Relaxed structures: R-3c TeO3(0001) on P63/mmc WSe2(0001)

4 cells of TeO3(0001) on 9 of WSe2(0001), with [2-1-10] along [11-20]; the film is strained by +1.4% and +1.4% in the plane and −2.2% along its normal. The learned potential PET-MAD placed the film on the substrate, for up to three pairs of terminations. DFT then relaxed up to 6 Å on each side of the interface, with the rest of the substrate held and the rest of the film rigid, and the same atoms of each slab alone.

The interface (108 O, 72 Se, 36 Te and 36 W atoms), relaxed in r2SCAN+rVV10:
252
Lattice="9.8979 0 0 -4.949 8.5719 0 0 0 60.48" pbc="T T F"
Se 1.656 0.946 7.446
Se 4.955 0.946 7.446
Se 8.255 0.946 7.446
Se 0.006 3.803 7.446
Se 3.306 3.803 7.446
Se 6.605 3.803 7.446
Se -1.643 6.66 7.446
Se 1.656 6.66 7.446
Se 4.955 6.66 7.446
W 0.004 1.898 9.11
W 3.303 1.898 9.11
W 6.602 1.898 9.11
W -1.646 4.755 9.11
W 1.653 4.755 9.11
W 4.953 4.755 9.11
W -3.296 7.613 9.11
W 0.004 7.613 9.11
W 3.303 7.613 9.11
Se 1.654 0.945 10.77
Se 4.953 0.945 10.77
Se 8.252 0.945 10.77
Se 0.004 3.802 10.77
Se 3.303 3.802 10.77
Se 6.603 3.802 10.77
Se -1.646 6.66 10.77
Se 1.653 6.66 10.77
Se 4.953 6.66 10.77
Se 0 1.905 14.086
Se 3.299 1.905 14.086
Se 6.599 1.905 14.086
Se -1.65 4.762 14.086
Se 1.65 4.762 14.086
Se 4.949 4.762 14.086
Se -3.299 7.619 14.086
Se 0 7.619 14.086
Se 3.299 7.619 14.086
W 1.65 0.952 15.752
W 4.949 0.952 15.752
W 8.248 0.952 15.752
W 0 3.81 15.752
W 3.299 3.81 15.752
W 6.599 3.81 15.752
W -1.65 6.667 15.752
W 1.65 6.667 15.752
W 4.949 6.667 15.752
Se 0 1.905 17.419
Se 3.299 1.905 17.419
Se 6.599 1.905 17.419
Se -1.65 4.762 17.419
Se 1.65 4.762 17.419
Se 4.949 4.762 17.419
Se -3.299 7.619 17.419
Se 0 7.619 17.419
Se 3.299 7.619 17.419
Se 1.65 0.952 20.628
Se 4.949 0.952 20.628
Se 8.248 0.952 20.628
Se 0 3.81 20.628
Se 3.299 3.81 20.628
Se 6.599 3.81 20.628
Se -1.65 6.667 20.628
Se 1.65 6.667 20.628
Se 4.949 6.667 20.628
W 0 1.905 22.294
W 3.299 1.905 22.294
W 6.599 1.905 22.294
W -1.65 4.762 22.294
W 1.65 4.762 22.294
W 4.949 4.762 22.294
W -3.299 7.619 22.294
W 0 7.619 22.294
W 3.299 7.619 22.294
Se 1.65 0.952 23.96
Se 4.949 0.952 23.96
Se 8.248 0.952 23.96
Se 0 3.81 23.96
Se 3.299 3.81 23.96
Se 6.599 3.81 23.96
Se -1.65 6.667 23.96
Se 1.65 6.667 23.96
Se 4.949 6.667 23.96
Se -0.135 1.88 27.218
Se 3.18 1.883 27.225
Se 6.469 1.871 27.213
Se 1.528 4.748 27.218
Se 4.812 4.746 27.189
Se -3.42 7.61 27.184
Se -0.114 7.607 27.216
Se 3.155 7.61 27.23
Se -1.767 4.745 27.283
W 1.511 0.92 28.871
W 4.835 0.923 28.896
W 8.114 0.944 28.898
W -0.073 3.76 28.899
W 3.178 3.804 28.878
W 6.419 3.764 28.874
W 1.508 6.64 28.902
W -1.774 6.713 28.889
W 4.835 6.653 28.853
Se -1.789 4.735 30.442
Se 3.161 1.88 30.53
Se 4.817 4.776 30.531
Se -3.443 7.606 30.526
Se 3.184 7.59 30.545
Se -0.12 1.867 30.573
Se 6.461 1.892 30.567
Se 1.545 4.739 30.573
Se -0.125 7.607 30.582
O -1.86 4.651 32.12
O 4.032 3.383 32.777
O 6.542 0.318 32.906
O -2.069 8.175 33.025
O 1.006 6.121 33.111
O 5.369 6.747 33.056
Te -3.369 7.599 34.142
Te 1.41 7.563 34.117
Te -0.958 3.434 34.272
Te 4.004 3.416 34.545
O 7.277 3.179 35.141
O 2.153 0.628 35.236
O 2.279 3.288 35.231
O -2.498 6.267 35.238
O 2.603 6.387 35.156
O 4.924 1.97 35.267
O -0.067 2.07 35.266
O -0.285 4.832 35.325
O 4.795 4.901 35.318
O -0.113 7.591 35.321
O 7.153 0.421 35.429
O 5.029 7.676 35.491
Te 1.472 1.902 36.448
Te 6.529 1.861 36.43
Te -0.977 6.283 36.416
Te 4.027 6.382 36.423
O 5.822 3.369 37.425
O 3.089 4.978 37.424
O 5.558 0.633 37.526
O 3.11 1.854 37.463
O 8.105 1.872 37.507
O 0.83 3.397 37.467
O -1.859 4.934 37.469
O 0.633 6.13 37.456
O 5.592 6.124 37.512
O -1.682 7.706 37.483
O 0.622 0.639 37.567
O 3.274 7.705 37.561
Te 3.984 0.541 38.601
Te 8.937 0.542 38.633
Te 1.528 4.83 38.573
Te 6.468 4.81 38.585
O 2.369 0.46 39.654
O 7.318 0.46 39.654
O -0.214 1.981 39.654
O 4.735 1.981 39.654
O 2.394 3.459 39.655
O 7.343 3.459 39.655
O -0.106 4.746 39.654
O 4.843 4.746 39.654
O -2.689 6.267 39.654
O 2.26 6.267 39.654
O -0.08 7.745 39.655
O 4.868 7.745 39.655
Te -0.958 3.395 40.726
Te 3.991 3.395 40.726
Te -3.433 7.681 40.726
Te 1.516 7.681 40.726
O 0.773 0.521 41.801
O 5.722 0.521 41.801
O 3.138 2.045 41.799
O 8.087 2.045 41.799
O 0.638 3.333 41.798
O 5.587 3.333 41.798
O -1.701 4.807 41.801
O 3.248 4.807 41.801
O 0.664 6.331 41.799
O 5.613 6.331 41.799
O -1.837 7.619 41.798
O 3.112 7.619 41.798
Te 1.516 1.967 42.851
Te 6.465 1.967 42.851
Te -0.958 6.252 42.851
Te 3.991 6.252 42.851
O 2.394 0.601 43.906
O 7.343 0.601 43.906
O -0.106 1.889 43.904
O 4.843 1.889 43.904
O 2.26 3.41 43.905
O 7.209 3.41 43.905
O -0.08 4.887 43.906
O 4.869 4.887 43.906
O -2.58 6.175 43.904
O 2.369 6.175 43.904
O -0.214 7.696 43.905
O 4.735 7.696 43.905
Te 3.991 0.538 44.976
Te 8.94 0.538 44.976
Te 1.516 4.824 44.976
Te 6.465 4.824 44.976
O 0.638 0.476 46.049
O 5.587 0.476 46.049
O 0.664 3.474 46.049
O 5.613 3.474 46.049
O -1.837 4.762 46.049
O 3.112 4.762 46.049
O -1.811 7.76 46.049
O 3.138 7.76 46.049
O 3.248 1.95 46.051
O 8.197 1.95 46.051
O 0.773 6.236 46.051
O 5.722 6.236 46.051
Te -0.966 3.4 47.122
Te 3.983 3.4 47.122
Te -3.427 7.675 47.081
Te 1.521 7.675 47.081
O 2.257 0.51 48.195
O 7.206 0.51 48.195
O -0.103 2.07 48.244
O 4.846 2.07 48.244
O -2.584 6.34 48.227
O 2.365 6.34 48.227
O -0.054 7.618 48.183
O 4.895 7.618 48.183
O 2.4 3.282 48.257
O 7.349 3.282 48.257
O -0.266 4.849 48.258
O 4.683 4.849 48.258
Te 1.508 1.888 49.282
Te 6.457 1.888 49.282
Te -0.967 6.346 49.268
Te 3.982 6.346 49.268
O 0.622 0.57 50.372
O 5.571 0.57 50.372
O 0.729 3.357 50.37
O 5.678 3.357 50.37
O -1.622 7.712 50.375
O 3.326 7.712 50.375
O 2.982 1.933 50.518
O 7.931 1.933 50.518
O -1.726 4.963 50.508
O 3.223 4.963 50.508
O 0.593 6.226 50.515
O 5.542 6.226 50.515
Te 1.521 4.785 51.275
Te 6.47 4.785 51.275
Te 4.022 0.689 51.601
Te 8.971 0.689 51.601
O -0.206 2.011 52.617
O 4.743 2.011 52.617
O -1.777 8.247 52.842
O 3.172 8.247 52.842
O 1.542 4.757 53.043
O 6.491 4.757 53.043

The strained slab of R-3c TeO3(0001) alone (108 O and 36 Te atoms), relaxed in r2SCAN+rVV10:
144
Lattice="9.8979 0 0 -4.949 8.5719 0 0 0 33.6" pbc="T T F"
O -1.013 3.449 6.63
O 3.976 3.416 6.644
O 6.539 0.23 6.815
O 5.506 6.505 6.985
O -1.979 8.141 7.032
O 0.852 5.973 7.133
Te -3.343 7.516 8.015
Te 1.337 7.474 7.975
Te -0.983 3.441 8.386
Te 3.983 3.41 8.4
O 2.575 6.376 9.09
O 2.15 0.594 9.187
O -0.057 2.022 9.161
O 4.896 1.994 9.197
O 7.229 3.229 9.151
O 2.294 3.275 9.186
O -2.474 6.221 9.205
O 4.76 4.847 9.278
O -0.091 7.592 9.321
O 7.128 0.449 9.357
O -0.209 4.815 9.361
O 5.042 7.641 9.394
Te 4.016 6.368 10.325
Te 6.489 1.828 10.378
Te 1.515 1.875 10.383
Te -0.986 6.304 10.387
O 3.12 1.849 11.437
O 5.803 3.34 11.393
O 0.839 3.363 11.409
O -1.854 4.931 11.437
O 3.076 4.978 11.375
O 0.618 6.127 11.435
O 5.576 6.101 11.444
O 0.608 0.633 11.494
O 5.538 0.604 11.49
O 8.079 1.867 11.462
O -1.709 7.705 11.458
O 3.279 7.694 11.487
Te 1.525 4.815 12.512
Te 6.455 4.795 12.52
Te 3.974 0.53 12.561
Te 8.927 0.532 12.562
O 2.36 0.447 13.603
O 7.308 0.447 13.603
O -0.223 1.968 13.604
O 4.726 1.968 13.604
O 2.385 3.445 13.605
O 7.334 3.445 13.605
O -0.115 4.733 13.603
O 4.834 4.733 13.603
O -2.698 6.254 13.604
O 2.251 6.254 13.604
O -0.09 7.731 13.605
O 4.859 7.731 13.605
Te -0.967 3.382 14.676
Te 3.981 3.382 14.676
Te -3.442 7.668 14.676
Te 1.507 7.668 14.676
O 3.129 2.032 15.748
O 8.078 2.032 15.748
O 0.629 3.32 15.748
O 5.578 3.32 15.748
O 0.654 6.318 15.748
O 5.603 6.318 15.748
O -1.846 7.606 15.748
O 3.103 7.606 15.748
O 0.764 0.508 15.751
O 5.713 0.508 15.751
O -1.711 4.794 15.751
O 3.238 4.794 15.751
Te 1.507 1.953 16.801
Te 6.456 1.953 16.801
Te -0.968 6.239 16.801
Te 3.981 6.239 16.801
O 2.385 0.588 17.855
O 7.334 0.588 17.855
O -0.115 1.876 17.854
O 4.834 1.876 17.854
O 2.251 3.397 17.854
O 7.2 3.397 17.854
O -0.09 4.874 17.855
O 4.859 4.874 17.855
O -2.589 6.162 17.854
O 2.36 6.162 17.854
O -0.223 7.683 17.854
O 4.725 7.683 17.854
Te 3.981 0.525 18.926
Te 8.93 0.525 18.926
Te 1.507 4.811 18.926
Te 6.456 4.811 18.926
O 0.629 0.463 19.998
O 5.578 0.463 19.998
O 3.238 1.936 20.001
O 8.187 1.936 20.001
O 0.654 3.46 19.998
O 5.603 3.46 19.998
O -1.846 4.748 19.998
O 3.103 4.748 19.998
O 0.764 6.222 20.001
O 5.713 6.222 20.001
O -1.82 7.746 19.998
O 3.129 7.746 19.998
Te -3.437 7.662 21.031
Te 1.512 7.662 21.031
Te -0.975 3.387 21.071
Te 3.974 3.387 21.071
O 2.247 0.497 22.145
O 7.197 0.497 22.145
O -0.063 7.605 22.132
O 4.886 7.605 22.132
O -0.112 2.056 22.194
O 4.837 2.056 22.194
O 2.391 3.269 22.207
O 7.34 3.269 22.207
O -0.275 4.835 22.208
O 4.674 4.835 22.208
O -2.593 6.326 22.176
O 2.356 6.326 22.176
Te 1.498 1.875 23.231
Te 6.447 1.875 23.231
Te -0.977 6.332 23.217
Te 3.972 6.332 23.217
O 0.613 0.557 24.321
O 5.562 0.557 24.321
O 0.72 3.343 24.319
O 5.669 3.343 24.319
O -1.632 7.698 24.325
O 3.317 7.698 24.325
O 2.972 1.92 24.467
O 7.921 1.92 24.467
O -1.736 4.949 24.457
O 3.213 4.949 24.457
O 0.584 6.213 24.464
O 5.533 6.213 24.464
Te 1.512 4.772 25.224
Te 6.461 4.772 25.224
Te 4.013 0.676 25.55
Te 8.962 0.676 25.55
O -0.215 1.998 26.566
O 4.734 1.998 26.566
O -1.787 8.234 26.791
O 3.162 8.234 26.791
O 1.533 4.743 26.992
O 6.482 4.743 26.992
